Tetragonal LiCuAl2S4 from first principles

LiCuAl2S4 was modelled from LiCuAl2Se4 (I-4; itself a constructed crystal) by replacing Se by S.

How was it computed?
Our DFT code relaxed the cell in r2SCAN, with our DFT code's soft PAW datasets, plane waves to 500 eV, Gaussian smearing of 0.02 eV. That geometry also served for G0W0@r2SCAN (VASP). A copy was also relaxed with PBEsol (VASP).

Computing times, on virtual CPUs of a shared AMD EPYC server
Method | k-points | One run
r2SCAN (our DFT code) | 6×6×6 | 50 s on 1 CPU
PBEsol (VASP) | 6×6×6 | not given
r2SCAN+D4 (our DFT code) | 6×6×6 | 29 s on 1 CPU
MS0 (VASP) | 6×6×6 | not given
HSE06 (our DFT code) | 4×4×4 | 69 s on 1 CPU
DD-RSH-CAM (VASP) | 4×4×4 | not given
G0W0@r2SCAN (VASP) | 4×4×4 | not given
evGW@r2SCAN (VASP) | 3×3×3 | not given
G0W0+BSE (VASP) | 7×7×7 | not given
One run is the wall time to compute the 8-atom cell from scratch, at fixed geometry with those k-points, plus any analysis of its bands, orbitals and charges, which differs between methods. One run of DD-RSH-CAM (VASP) leaves out the run for its permittivity. The time of a method with +BSE in its name includes its semilocal bands and screening, but not the run whose gap it borrows.

The G0W0@r2SCAN gap is rough, as its basis and k-mesh aren't fully converged. The formation energy's elemental references include the S8 molecule.

What does the calculation predict?
Property | r2SCAN | G0W0@r2SCAN | PBEsol
Band gap (eV) | 2.72 | 3.42 | 2.34
Formation energy (eV/atom) | −1.238 | n/a | −1.057
Volume per atom (Å³) | 18.94 | n/a | 18.67
Mean static permittivity | 7.1 | n/a | 7.7

In r2SCAN the gap is direct; the valence edge is mainly Cu d and S p; the conduction edge is mainly Al p. evGW@r2SCAN tends to overestimate gaps. The self-consistent evGW@r2SCAN in the program VASP gives a band gap of 3.96 eV. The hybrid DD-RSH-CAM in the program VASP disagrees on the band gap, giving 4.53 eV. Excitons were added by the Bethe-Salpeter equation (G0W0+BSE, in VASP), on r2SCAN bands moved rigidly to the gap of G0W0@r2SCAN. The equation's k-mesh and limited bands can put its refractive index 5% off, or 10% near the absorption edge. Too narrow a borrowed gap puts the excitons too low by as much, and an index too high. In G0W0+BSE, the mean refractive index at 589 nm is 2.42.

What is known of its stability?
At 0 K, r2SCAN finds no imaginary vibration at the zone centre.

Where are the atoms?
data_LiCuAl2S4
_symmetry_space_group_name_H-M 'I-4'
_symmetry_Int_Tables_number 82
_cell_length_a 5.396
_cell_length_b 5.396
_cell_length_c 10.409
_cell_angle_alpha 90
_cell_angle_beta 90
_cell_angle_gamma 90
loop_
_atom_site_label
_atom_site_fract_x
_atom_site_fract_y
_atom_site_fract_z
Li1 0 0 0
Al1 0 0 0.5
Al2 0 0.5 0.25
Cu1 0.5 0 0.25
S1 0.2346 0.2444 0.3724